Relaxed structures from a DFT study of a vacancy of B beside a vacancy of N in free-standing monolayer h-BN

They can include metastable forms and reference structures, such as a clean host or a free molecule. Learned potentials proposed many of the starting structures, and made any amorphous part.

A slab (80 B and 80 N atoms), relaxed in HSE06:
160
Lattice="22.4557 0 0 -11.2278 19.4472 0 0 0 16" pbc="T T F"
B 2.106 0.011 8.005
B 4.783 0 8.006
B 7.379 0 8.007
B 9.947 0 8.008
B 12.508 0 8.008
B 15.077 0 8.008
B 17.673 0 8.007
B 20.35 0.011 8.006
N 4.812 1.438 8.01
N 7.39 1.436 8.01
N 9.95 1.436 8.01
N 12.506 1.436 8.009
N 15.066 1.436 8.008
N 17.644 1.438 8.008
N 2.183 1.461 8.01
N 20.273 1.461 8.008
B 3.534 2.148 8.012
B 6.113 2.139 8.012
B 8.674 2.139 8.011
B 11.228 2.139 8.01
B 13.781 2.139 8.009
B 16.343 2.139 8.008
B 18.921 2.148 8.008
B -0.951 2.269 8.011
B 0.952 2.269 8.012
N 3.651 3.593 8.015
N 6.165 3.579 8.014
N 8.694 3.576 8.012
N 11.228 3.575 8.01
N 13.762 3.576 8.008
N 16.291 3.579 8.007
N 18.805 3.593 8.008
N -1.197 3.684 8.013
N 1.197 3.684 8.016
B 4.921 4.304 8.015
B 7.436 4.29 8.013
B 9.963 4.285 8.01
B 12.493 4.285 8.008
B 15.02 4.29 8.006
B 17.535 4.304 8.007
B -2.449 4.365 8.011
B 2.449 4.365 8.017
B 0 4.45 8.016
N 7.455 5.731 8.012
N 9.969 5.724 8.008
N 12.487 5.724 8.005
N 15.001 5.731 8.004
N -2.475 5.806 8.011
N 2.475 5.806 8.018
N 4.953 5.751 8.016
N 17.503 5.751 8.005
N 0 5.864 8.017
B 8.714 6.443 8.009
B 11.228 6.438 8.004
B 13.741 6.443 8.002
B -3.726 6.506 8.007
B 3.726 6.506 8.017
B 6.21 6.462 8.013
B 16.246 6.462 8.003
B -1.25 6.557 8.013
B 1.25 6.557 8.017
N -3.735 7.948 8.005
N 3.735 7.948 8.016
N 6.221 7.905 8.011
N 8.721 7.883 8.005
N 11.228 7.876 8
N 13.735 7.883 7.998
N 16.234 7.905 7.999
N -1.249 7.989 8.011
N 1.249 7.989 8.016
B 7.475 8.613 8.007
B 9.975 8.595 8
B 12.481 8.595 7.996
B 14.981 8.613 7.996
B -4.986 8.652 8
B -2.499 8.692 8.007
B 0 8.706 8.013
B 2.499 8.692 8.015
B 4.986 8.652 8.012
N 9.976 10.032 7.995
N 12.48 10.032 7.99
N -4.99 10.094 7.997
N -2.5 10.13 8.004
N 0 10.142 8.009
N 2.5 10.13 8.012
N 4.99 10.094 8.01
N 7.477 10.054 8.003
N 14.978 10.054 7.992
B 11.228 10.744 7.99
B -3.752 10.837 7.999
B 3.752 10.837 8.01
B 6.241 10.8 8.005
B 8.729 10.758 7.997
B 13.727 10.758 7.988
B 16.214 10.8 7.992
B -1.252 10.855 8.005
B 1.252 10.855 8.01
N -6.247 12.243 7.99
N 6.247 12.243 8.003
N 8.728 12.195 7.993
N 11.228 12.178 7.985
N 13.727 12.195 7.985
N -3.756 12.279 7.997
N -1.254 12.294 8.003
N 1.254 12.294 8.007
N 3.757 12.279 8.007
B 7.499 12.948 7.998
B 9.978 12.891 7.988
B 12.478 12.891 7.983
B 14.957 12.948 7.987
B -5.011 12.989 7.993
B -2.51 13.007 7.999
B 0 13.012 8.004
B 2.51 13.007 8.006
B 5.011 12.989 8.005
N 9.978 14.319 7.986
N 12.477 14.319 7.982
N -7.514 14.393 7.987
N -5.027 14.433 7.994
N -2.518 14.448 7.999
N 2.518 14.448 8.005
N 5.028 14.433 8.004
N 7.514 14.393 7.997
N 0 14.452 8.003
B 11.228 14.997 7.984
B -6.288 15.145 7.992
B 6.288 15.145 8.001
B 8.77 15.092 7.993
B 13.686 15.092 7.986
B -3.781 15.159 7.998
B -1.261 15.164 8.002
B 1.261 15.164 8.004
B 3.781 15.159 8.005
N 11.228 16.4 7.987
N -8.81 16.54 7.991
N 8.81 16.54 7.997
N -6.33 16.594 7.996
N -3.804 16.601 8
N -1.269 16.603 8.003
N 1.269 16.603 8.005
N 3.804 16.601 8.005
N 6.33 16.594 8.003
B 10.085 17.207 7.996
B 12.37 17.207 7.993
B -7.608 17.304 7.997
B -5.079 17.309 8.001
B -2.541 17.31 8.003
B 0 17.31 8.005
B 2.541 17.31 8.006
B 5.08 17.309 8.005
B 7.608 17.304 8.002
N -10.401 18.62 8.001
N 10.401 18.62 8.003
N -7.755 18.749 8.003
N -5.136 18.748 8.005
N -2.561 18.746 8.006
N 0 18.746 8.007
N 2.561 18.746 8.007
N 5.136 18.748 8.007
N 7.755 18.749 8.005

A slab (80 B and 80 N atoms), relaxed in HSE06:
160
Lattice="22.4557 0 0 -11.2278 19.4472 0 0 0 16" pbc="T T F"
N 0 5.864 7.95
N -1.249 7.989 7.949
N 1.249 7.989 7.949
B 2.106 0.011 8.023
B 4.783 0 8.025
B 7.379 0 8.026
B 9.947 0 8.028
B 12.508 0 8.027
B 15.077 0 8.026
B 17.673 0 8.024
B 20.35 0.011 8.023
N 4.812 1.438 8.012
N 7.39 1.436 8.015
N 9.95 1.436 8.017
N 12.506 1.436 8.017
N 15.066 1.436 8.015
N 17.644 1.438 8.012
N 2.183 1.46 8.007
N 20.273 1.46 8.007
B 3.534 2.148 8.001
B 6.113 2.139 8.006
B 8.674 2.139 8.009
B 11.228 2.139 8.011
B 13.782 2.139 8.009
B 16.343 2.139 8.006
B 18.921 2.148 8.001
B -0.951 2.269 7.994
B 0.952 2.269 7.994
N 3.651 3.593 7.984
N 6.165 3.579 7.991
N 8.694 3.576 7.996
N 11.228 3.575 7.997
N 13.762 3.576 7.996
N 16.291 3.579 7.991
N 18.805 3.593 7.984
N -1.196 3.684 7.973
N 1.197 3.684 7.973
B 4.921 4.304 7.981
B 7.436 4.29 7.988
B 9.963 4.285 7.991
B 12.493 4.285 7.991
B 15.02 4.29 7.988
B 17.535 4.304 7.981
B -2.449 4.365 7.97
B 2.449 4.365 7.971
B 0 4.45 7.963
N 7.455 5.731 7.978
N 9.969 5.724 7.983
N 12.487 5.724 7.983
N 15.001 5.731 7.978
N -2.475 5.806 7.957
N 2.475 5.806 7.957
N 4.953 5.751 7.97
N 17.503 5.751 7.969
B 8.715 6.443 7.98
B 11.228 6.437 7.983
B 13.741 6.443 7.98
B -3.726 6.506 7.961
B 3.726 6.506 7.961
B 6.21 6.462 7.973
B 16.246 6.462 7.972
B -1.25 6.557 7.95
B 1.25 6.557 7.95
N -3.735 7.948 7.959
N 3.735 7.948 7.959
N 6.222 7.905 7.972
N 8.721 7.883 7.982
N 11.228 7.876 7.985
N 13.735 7.883 7.982
N 16.234 7.905 7.972
B 7.475 8.613 7.981
B 9.975 8.595 7.989
B 12.481 8.595 7.989
B 14.981 8.613 7.981
B -4.986 8.652 7.969
B -2.499 8.692 7.957
B 0 8.706 7.952
B 2.5 8.692 7.957
B 4.986 8.652 7.969
N 9.976 10.032 8.001
N 12.48 10.032 8.001
N -4.99 10.094 7.979
N -2.5 10.13 7.967
N 0 10.142 7.962
N 2.5 10.13 7.967
N 4.99 10.094 7.978
N 7.477 10.054 7.992
N 14.978 10.054 7.992
B 11.228 10.744 8.01
B -3.752 10.837 7.98
B 3.752 10.837 7.98
B 6.241 10.8 7.992
B 8.729 10.758 8.005
B 13.727 10.758 8.005
B 16.215 10.8 7.993
B -1.252 10.855 7.971
B 1.252 10.855 7.971
N -6.247 12.243 8.008
N 6.247 12.243 8.008
N 8.728 12.195 8.021
N 11.228 12.177 8.027
N 13.728 12.195 8.021
N -3.756 12.278 7.996
N -1.254 12.294 7.988
N 1.254 12.294 7.988
N 3.757 12.278 7.995
B 7.499 12.948 8.021
B 9.978 12.891 8.032
B 12.478 12.891 8.032
B 14.957 12.948 8.022
B -5.011 12.988 8.009
B -2.509 13.007 8
B 0 13.012 7.996
B 2.51 13.007 8
B 5.011 12.988 8.009
N 9.979 14.319 8.045
N 12.477 14.319 8.045
N -7.514 14.393 8.034
N -5.027 14.433 8.023
N -2.518 14.447 8.016
N 2.518 14.447 8.015
N 5.028 14.433 8.022
N 7.514 14.393 8.033
N 0 14.452 8.013
B 11.228 14.997 8.049
B -6.288 15.145 8.031
B 6.288 15.145 8.031
B 8.77 15.092 8.041
B 13.686 15.092 8.042
B -3.78 15.159 8.024
B -1.261 15.164 8.021
B 1.262 15.164 8.02
B 3.781 15.159 8.024
N -8.81 16.54 8.043
N 8.81 16.54 8.042
N -6.33 16.594 8.036
N -3.804 16.601 8.032
N -1.269 16.603 8.031
N 1.269 16.603 8.031
N 3.804 16.601 8.032
N 6.33 16.594 8.035
B 10.085 17.207 8.043
B 12.371 17.207 8.043
B -7.608 17.304 8.036
B -5.079 17.309 8.034
B -2.541 17.31 8.032
B 0 17.31 8.032
B 2.541 17.31 8.032
B 5.08 17.309 8.033
B 7.608 17.304 8.036
N -10.401 18.62 8.032
N 10.402 18.62 8.032
N -7.755 18.749 8.03
N -5.136 18.749 8.03
N -2.561 18.746 8.031
N 0 18.746 8.032
N 2.561 18.746 8.031
N 5.137 18.749 8.03
N 7.755 18.749 8.029
N 11.228 16.4 8.051

A slab (80 B and 80 N atoms, charge -1, net moment 1 μB), relaxed in HSE06:
160
Lattice="22.4557 0 0 -11.2278 19.4472 0 0 0 16" pbc="T T F"
N 17.489 5.755 7.948
B 16.237 6.469 7.94
N -3.736 7.934 7.945
N 13.73 7.902 7.94
N 16.229 7.912 7.927
B -4.985 8.645 7.931
B 14.978 8.628 7.927
N -4.987 10.086 7.926
N 12.478 10.058 7.946
N 14.976 10.067 7.92
B -6.237 10.8 7.92
B -3.745 10.819 7.943
B 13.726 10.784 7.929
N -6.236 12.238 7.92
N 13.727 12.218 7.926
N -3.745 12.258 7.945
B 12.476 12.937 7.942
B -4.997 12.974 7.934
B 14.968 12.955 7.923
N -7.487 14.389 7.927
N -4.999 14.413 7.942
N 12.479 14.362 7.942
B -6.256 15.133 7.939
B 13.713 15.109 7.936
N -8.746 16.534 7.946
B 4.901 -0.002 7.999
B 7.437 0 8.011
B 9.965 0.001 8.02
B 12.491 0.001 8.026
B 15.018 0 8.027
B 17.554 -0.002 8.023
N 4.886 1.445 8.022
N 7.433 1.441 8.025
N 9.964 1.44 8.022
N 12.492 1.44 8.016
N 15.023 1.441 8.009
N 17.57 1.445 8.005
N 2.288 1.464 8.015
N 20.167 1.464 8.006
B 3.593 2.148 8.029
B 6.157 2.148 8.032
B 8.697 2.149 8.026
B 11.228 2.15 8.015
B 13.759 2.149 8.004
B 16.299 2.148 7.997
B 18.863 2.149 7.997
B -1.001 2.206 8.007
B 1.001 2.206 8.02
N -1.209 3.645 8.001
N 1.209 3.645 8.036
N 6.195 3.591 8.047
N 8.711 3.59 8.031
N 11.228 3.59 8.007
N 13.745 3.59 7.986
N 16.261 3.591 7.975
N 18.77 3.598 7.979
B -2.46 4.337 7.984
B 7.453 4.303 8.043
B 9.969 4.303 8.017
B 12.487 4.303 7.989
B 15.003 4.303 7.97
B 17.512 4.307 7.966
B 0 4.397 8.02
N 9.974 5.743 8.013
N 12.482 5.743 7.975
N 14.989 5.746 7.95
N -2.48 5.785 7.975
N 0 5.825 8.022
B -3.728 6.491 7.954
B -1.248 6.522 7.996
B 1.248 6.522 8.045
B 8.721 6.462 8.032
B 11.228 6.46 7.989
B 13.735 6.462 7.954
N 8.726 7.902 8.031
N 11.228 7.899 7.98
N -1.248 7.96 7.993
N 1.248 7.96 8.048
B 9.977 8.621 8.003
B 12.478 8.621 7.954
B -2.496 8.667 7.966
B 0 8.675 8.021
N -2.496 10.106 7.964
N 0 10.113 8.022
N 9.977 10.058 7.998
B -1.249 10.829 7.994
B 1.249 10.829 8.048
B 8.73 10.784 8.024
B 11.228 10.779 7.968
N 8.728 12.218 8.021
N 11.228 12.211 7.963
N -1.249 12.267 7.996
N 1.249 12.267 8.049
B 9.979 12.937 7.991
B -2.5 12.984 7.973
B 0 12.987 8.024
B 7.488 12.955 8.044
N -2.501 14.423 7.98
N 0 14.426 8.026
N 7.487 14.389 8.041
N 9.977 14.362 7.989
B -3.757 15.14 7.966
B -1.253 15.143 8.006
B 1.253 15.144 8.044
B 8.742 15.108 8.016
B 11.228 15.084 7.966
N 8.746 16.534 8.016
N 11.228 16.49 7.969
N -6.265 16.572 7.955
N -3.763 16.58 7.98
N -1.255 16.583 8.012
N 1.255 16.583 8.041
N 6.265 16.572 8.048
B -7.535 17.294 7.959
B -5.027 17.296 7.976
B -2.514 17.298 8.001
B 0 17.298 8.027
B 2.514 17.298 8.045
B 5.027 17.296 8.047
B 7.535 17.294 8.031
B 10.016 17.264 7.997
B 12.44 17.264 7.96
N -10.041 18.65 7.969
N -7.569 18.738 7.982
N -5.044 18.737 7.996
N -2.521 18.737 8.012
N 0 18.737 8.026
N 2.521 18.737 8.034
N 5.044 18.737 8.034
N 7.569 18.738 8.025
N 10.041 18.65 8.007
B -8.899 19.435 7.989
B 8.899 19.435 8.013
N 3.686 3.598 8.05
B 2.46 4.337 8.05
B 4.944 4.307 8.057
N 7.467 5.746 8.05
N 2.481 5.785 8.061
N 4.967 5.755 8.07
B 3.729 6.491 8.071
B 6.219 6.469 8.065
N 3.736 7.934 8.077
N 6.227 7.913 8.07
B 4.985 8.645 8.078
B 7.478 8.628 8.052
B 2.496 8.667 8.066
N 2.496 10.106 8.069
N 4.987 10.086 8.08
N 7.48 10.067 8.052
B 3.745 10.819 8.077
B 6.237 10.8 8.068
N 6.236 12.238 8.066
N 3.745 12.258 8.076
B 2.5 12.984 8.064
B 4.997 12.974 8.072
N 2.501 14.423 8.061
N 4.999 14.413 8.068
B 3.757 15.14 8.063
B 6.256 15.133 8.054
N 3.763 16.58 8.055

A slab (80 B and 80 N atoms, charge -1, net moment 1 μB), relaxed in HSE06:
160
Lattice="22.4557 0 0 -11.2278 19.4472 0 0 0 16" pbc="T T F"
B 2.108 0.026 7.983
B 4.78 -0.001 7.977
B 7.377 -0.001 7.973
B 9.947 -0.001 7.971
B 12.509 -0.001 7.972
B 15.079 -0.001 7.975
B 17.676 -0.001 7.98
B 20.348 0.026 7.985
N 4.808 1.433 7.983
N 7.388 1.434 7.979
N 9.95 1.434 7.976
N 12.506 1.434 7.975
N 15.068 1.434 7.976
N 17.648 1.433 7.978
N 2.182 1.45 7.986
N 20.274 1.45 7.981
B 3.506 2.137 7.988
B 6.101 2.135 7.985
B 8.669 2.136 7.982
B 11.228 2.136 7.979
B 13.787 2.136 7.978
B 16.355 2.135 7.977
B 18.95 2.137 7.979
B -0.874 2.248 7.984
B 0.874 2.248 7.988
N 3.645 3.59 7.996
N 6.16 3.576 7.995
N 8.691 3.574 7.992
N 11.228 3.573 7.987
N 13.765 3.574 7.983
N 16.296 3.576 7.98
N 18.811 3.59 7.979
N -1.186 3.695 7.985
N 1.186 3.695 7.993
B 4.903 4.294 8
B 7.426 4.285 7.999
B 9.96 4.281 7.995
B 12.496 4.281 7.989
B 15.03 4.285 7.983
B 17.553 4.294 7.98
B -2.423 4.357 7.982
B 2.423 4.357 7.998
B 0 4.456 7.991
N 4.948 5.749 8.008
N 7.452 5.728 8.009
N 9.968 5.721 8.005
N 12.488 5.721 7.997
N 15.004 5.728 7.987
N 17.508 5.749 7.981
N -2.47 5.812 7.983
N 2.47 5.812 8.002
N 0 5.884 7.992
B 8.71 6.438 8.013
B 11.228 6.433 8.006
B 13.746 6.438 7.995
B -3.715 6.502 7.981
B 3.715 6.502 8.008
B 6.201 6.456 8.013
B 16.255 6.456 7.985
B -1.245 6.562 7.987
B 1.246 6.562 7.998
N 6.219 7.904 8.02
N 8.719 7.88 8.022
N 11.228 7.873 8.014
N 13.737 7.88 8
N 16.237 7.904 7.986
N -3.733 7.951 7.981
N -1.249 8.001 7.986
N 1.249 8.001 7.999
N 3.733 7.951 8.011
B -4.982 8.65 7.982
B 4.982 8.65 8.018
B 7.471 8.61 8.024
B 9.974 8.591 8.022
B 12.482 8.591 8.011
B 14.985 8.61 7.994
B -2.497 8.694 7.982
B 0 8.71 7.992
B 2.497 8.694 8.005
N 9.976 10.03 8.029
N 12.48 10.03 8.016
N -4.989 10.095 7.981
N -2.5 10.136 7.98
N 2.5 10.136 8.004
N 4.989 10.095 8.019
N 7.476 10.052 8.029
N 14.979 10.052 7.996
N 0 10.151 7.989
B 11.228 10.742 8.025
B -3.751 10.838 7.978
B 3.751 10.838 8.011
B 6.24 10.799 8.024
B 8.727 10.757 8.031
B 13.728 10.757 8.007
B 16.216 10.799 7.987
B -1.252 10.859 7.982
B 1.252 10.859 7.995
N -6.246 12.243 7.986
N 6.246 12.243 8.023
N 8.728 12.193 8.033
N 11.228 12.175 8.028
N 13.728 12.193 8.007
N -3.756 12.281 7.975
N -1.254 12.299 7.978
N 1.254 12.299 7.991
N 3.756 12.281 8.007
B 7.499 12.949 8.026
B 9.978 12.892 8.031
B 12.478 12.892 8.018
B 14.957 12.949 7.995
B -5.011 12.989 7.978
B -2.509 13.009 7.974
B 0 13.015 7.982
B 2.51 13.008 7.995
B 5.011 12.989 8.012
N 9.978 14.317 8.029
N 12.478 14.317 8.015
N -7.513 14.391 7.99
N -5.026 14.432 7.974
N -2.517 14.449 7.97
N 2.517 14.449 7.989
N 5.026 14.432 8.004
N 7.513 14.391 8.02
N 0 14.454 7.976
B 11.228 15 8.021
B -6.288 15.146 7.979
B 6.288 15.146 8.007
B 8.77 15.096 8.021
B 13.686 15.096 7.999
B -3.78 15.16 7.97
B -1.261 15.165 7.971
B 1.261 15.165 7.979
B 3.78 15.16 7.992
N 11.228 16.397 8.014
N -8.808 16.537 7.991
N 8.808 16.537 8.01
N -6.326 16.59 7.975
N -3.801 16.599 7.968
N -1.268 16.603 7.968
N 1.268 16.603 7.974
N 3.802 16.599 7.984
N 6.326 16.59 7.996
B 10.087 17.213 8.006
B 12.369 17.213 7.997
B -7.607 17.306 7.98
B -5.079 17.309 7.971
B -2.541 17.31 7.967
B 0 17.31 7.97
B 2.541 17.31 7.976
B 5.079 17.309 7.986
B 7.607 17.306 7.997
N -10.403 18.616 7.985
N 10.404 18.616 7.991
N -7.746 18.742 7.978
N -5.132 18.745 7.972
N -2.559 18.745 7.969
N 0 18.745 7.969
N 2.559 18.745 7.973
N 5.132 18.745 7.979
N 7.746 18.742 7.985

A slab (80 B and 80 N atoms, charge -2), relaxed in HSE06:
160
Lattice="22.4557 0 0 -11.2278 19.4472 0 0 0 16" pbc="T T F"
N 9.985 18.667 7.327
B 10.005 17.339 7.706
B 8.883 19.389 7.667
N 17.557 1.441 7.925
N 20.154 1.444 7.851
B 16.298 2.143 7.95
B 18.867 2.13 7.913
B -1.005 2.163 7.942
N 9.982 14.396 7.936
B 8.742 15.137 7.922
N 8.738 16.549 7.862
N 6.249 16.567 7.944
B 7.525 17.294 7.893
N 7.534 18.73 7.895
B 6.314 19.437 7.936
B 9.968 0 8.008
B 12.488 0 7.993
N 7.441 1.44 8.031
N 9.967 1.441 8.008
N 12.489 1.441 7.99
N 15.015 1.44 7.967
B 6.158 2.143 8.046
B 8.698 2.15 8.018
B 13.758 2.15 7.978
B 11.228 2.152 7.998
N -1.211 3.623 7.979
N 1.211 3.623 8.008
N 3.689 3.59 8.036
N 6.199 3.592 8.034
N 8.713 3.593 8.015
N 11.228 3.594 7.997
N 13.743 3.593 7.977
N 16.257 3.592 7.958
N 18.767 3.59 7.953
B -2.456 4.317 7.967
B 2.456 4.317 8.019
B 4.941 4.3 8.026
B 7.453 4.304 8.019
B 9.969 4.307 8.003
B 12.487 4.307 7.987
B 15.003 4.304 7.971
B 17.515 4.3 7.962
B 0 4.369 7.992
N 9.974 5.75 7.999
N -2.48 5.774 7.975
N 0 5.807 7.989
N 2.481 5.774 8.004
N 4.968 5.753 8.01
N 7.469 5.75 8.007
N 12.481 5.75 7.989
N 14.987 5.75 7.979
N 17.488 5.753 7.974
B -3.726 6.482 7.977
B -1.246 6.506 7.983
B 1.246 6.506 7.994
B 3.726 6.481 8.003
B 6.218 6.469 8.004
B 8.721 6.469 7.999
B 11.228 6.469 7.993
B 13.735 6.469 7.986
B 16.238 6.469 7.98
N -3.736 7.929 7.983
N -1.247 7.949 7.984
N 1.248 7.949 7.989
N 3.736 7.929 7.994
N 6.229 7.915 7.994
N 8.727 7.911 7.992
N 11.228 7.91 7.992
N 13.729 7.911 7.992
N 16.227 7.915 7.987
B -4.984 8.643 7.988
B 4.984 8.643 7.991
B 7.479 8.636 7.989
B 9.978 8.635 7.989
B 12.478 8.635 7.995
B 14.977 8.636 7.994
B -2.495 8.658 7.985
B 0 8.663 7.987
B 2.495 8.658 7.99
N -4.987 10.085 7.995
N -2.495 10.098 7.989
N 0 10.103 7.987
N 2.495 10.098 7.988
N 4.987 10.085 7.986
N 7.482 10.076 7.982
N 9.979 10.072 7.984
N 12.477 10.072 8.002
N 14.974 10.076 8.003
B -6.237 10.805 8.004
B -3.744 10.814 7.995
B -1.248 10.82 7.99
B 1.249 10.82 7.988
B 3.744 10.814 7.986
B 6.237 10.805 7.981
B 8.732 10.803 7.977
B 11.228 10.803 7.994
B 13.724 10.803 8.01
N -6.235 12.241 8.013
N 6.236 12.241 7.976
N 8.732 12.236 7.965
N 11.228 12.233 7.996
N 13.724 12.236 8.025
N -3.742 12.252 8
N -1.248 12.259 7.993
N 1.248 12.259 7.989
N 3.743 12.252 7.985
B -7.488 12.969 8.027
B -4.995 12.973 8.01
B -2.498 12.978 7.999
B 0 12.979 7.993
B 2.499 12.977 7.988
B 4.995 12.973 7.979
B 7.489 12.969 7.965
B 9.983 12.975 7.965
B 12.473 12.975 8.029
N -7.484 14.397 8.042
N -4.992 14.409 8.018
N -2.497 14.416 8.003
N 0 14.418 7.996
N 2.497 14.415 7.989
N 4.992 14.409 7.976
N 7.484 14.397 7.954
B -6.251 15.134 8.039
B -3.753 15.136 8.012
B -1.251 15.137 8.001
B 1.251 15.137 7.994
B 3.753 15.136 7.983
B 6.251 15.134 7.957
B 11.228 15.161 7.999
N -3.752 16.573 8.016
N -1.251 16.576 8.003
N 1.251 16.576 7.995
N 3.752 16.573 7.983
N 11.228 16.567 8.001
B -5.018 17.293 8.034
B -2.509 17.294 8.01
B 0 17.294 8
B 2.51 17.294 7.989
B 5.018 17.293 7.966
N -5.024 18.732 8.034
N -2.512 18.733 8.014
N 0 18.734 8
N 2.512 18.733 7.987
N 5.024 18.732 7.967
B -3.782 19.445 8.026
B 3.783 19.445 7.974
N 2.302 1.444 8.145
N 4.899 1.441 8.072
B 3.589 2.13 8.082
B 1.005 2.163 8.052
N 12.474 14.396 8.061
B 13.714 15.137 8.076
N -8.738 16.549 8.139
N -6.249 16.567 8.055
B -7.524 17.294 8.107
N -7.534 18.73 8.105
B -6.314 19.437 8.063
B -10.005 17.339 8.295
B -8.883 19.39 8.332
N -9.985 18.667 8.673

A slab (80 B and 80 N atoms, charge +1, net moment 1 μB), relaxed in rev-vdW-DF2:
160
Lattice="22.5838 0 0 -11.2919 19.5581 0 0 0 16" pbc="T T F"
B 10.02 -0.002 7.997
B 12.564 -0.002 7.997
N 4.932 1.446 8.002
N 7.479 1.445 8.001
N 10.022 1.444 7.998
N 12.562 1.444 7.996
N 15.105 1.445 7.994
N 17.653 1.446 7.993
N 2.361 1.453 8.002
N 20.224 1.453 7.993
B 3.695 2.176 8.002
B 6.222 2.164 8.002
B 8.757 2.161 8
B 11.292 2.16 7.997
B 13.827 2.161 7.994
B 16.362 2.164 7.992
B 18.889 2.177 7.991
B -1.265 2.309 7.994
B 1.265 2.307 8
N 3.721 3.623 8.002
N 6.238 3.611 8.003
N 8.764 3.607 8.001
N 11.292 3.606 7.997
N 13.82 3.607 7.993
N 16.345 3.611 7.99
N 18.863 3.623 7.989
N -1.227 3.694 7.992
N 1.226 3.693 7.998
B 4.999 4.346 8.003
B 7.51 4.332 8.003
B 10.03 4.326 7.999
B 12.553 4.326 7.995
B 15.073 4.332 7.99
B 17.584 4.347 7.988
B -2.516 4.401 7.989
B 0 4.449 7.994
B 2.515 4.4 8
N -2.504 5.831 7.988
N 2.503 5.83 8
N 5.003 5.792 8.004
N 7.514 5.778 8.004
N 10.032 5.772 7.999
N 12.552 5.772 7.994
N 15.069 5.778 7.989
N 17.581 5.792 7.987
N 0 5.86 7.993
B -3.769 6.546 7.986
B 3.769 6.545 8.002
B 6.268 6.513 8.004
B 8.777 6.498 8.002
B 11.292 6.493 7.997
B 13.806 6.498 7.991
B 16.316 6.513 7.987
B -1.262 6.577 7.99
B 1.262 6.577 7.996
N 8.777 7.944 8.002
N 11.292 7.939 7.996
N 13.807 7.944 7.99
N -3.763 7.986 7.986
N -1.257 8.009 7.989
N 1.257 8.008 7.996
N 3.763 7.985 8.002
N 6.267 7.958 8.005
N 16.317 7.959 7.986
B -5.023 8.702 7.986
B -2.517 8.727 7.987
B 0 8.735 7.993
B 2.517 8.726 7.999
B 5.023 8.702 8.004
B 7.526 8.675 8.004
B 10.036 8.662 7.999
B 12.548 8.662 7.993
B 15.057 8.675 7.988
N -5.02 10.147 7.985
N 5.02 10.147 8.004
N 7.524 10.121 8.004
N 10.035 10.107 7.999
N 12.549 10.107 7.992
N 15.059 10.121 7.987
N -2.513 10.168 7.987
N 0 10.174 7.993
N 2.513 10.168 8
B 8.781 10.833 8.002
B 11.292 10.823 7.996
B 13.802 10.833 7.99
B -3.772 10.885 7.986
B -1.258 10.897 7.99
B 1.258 10.897 7.996
B 3.772 10.885 8.002
B 6.278 10.861 8.004
B 16.306 10.861 7.986
N -6.279 12.31 7.986
N -3.772 12.332 7.987
N -1.258 12.342 7.991
N 1.258 12.342 7.997
N 3.772 12.332 8.002
N 6.279 12.31 8.004
N 8.779 12.279 8.002
N 11.292 12.267 7.995
N 13.804 12.279 7.989
B -5.031 13.048 7.987
B 5.031 13.048 8.003
B 7.536 13.021 8.003
B 10.036 12.982 7.999
B 12.548 12.982 7.992
B 15.048 13.021 7.988
B -2.518 13.062 7.989
B 0 13.065 7.994
B 2.518 13.062 8
N 10.035 14.424 7.998
N 12.549 14.424 7.992
N -7.543 14.473 7.988
N -5.04 14.5 7.988
N -2.523 14.51 7.991
N 0 14.512 7.995
N 2.523 14.51 8
N 5.04 14.5 8.003
N 7.543 14.473 8.002
B 11.292 15.113 7.992
B -6.301 15.214 7.99
B -3.785 15.227 7.99
B -1.262 15.232 7.993
B 1.262 15.232 7.997
B 3.785 15.227 8.001
B 6.301 15.214 8.003
B 8.804 15.174 8.001
B 13.779 15.174 7.99
N 11.292 16.537 7.986
N -8.822 16.631 7.991
N 8.822 16.631 8.002
N -6.325 16.67 7.993
N -3.799 16.678 7.993
N -1.267 16.68 7.994
N 1.267 16.68 7.997
N 3.8 16.678 8
N 6.325 16.67 8.002
B 10.106 17.312 8
B 12.478 17.312 7.992
B -7.595 17.38 7.994
B -5.067 17.391 7.994
B -2.534 17.395 7.994
B 0 17.396 7.996
B 2.534 17.395 7.998
B 5.067 17.391 8
B 7.595 17.38 8
N -10.207 18.734 8.003
N 10.207 18.734 8.015
N -7.676 18.838 7.998
N -5.102 18.843 7.997
N -2.547 18.843 7.997
N 0 18.843 7.997
N 2.547 18.843 7.997
N 5.102 18.843 7.997
N 7.677 18.838 7.996
B -8.991 19.543 8.001
B 8.991 19.543 7.997
B -6.38 19.552 7.999
B -3.819 19.556 7.998
B 3.819 19.556 7.996
B 6.38 19.552 7.996
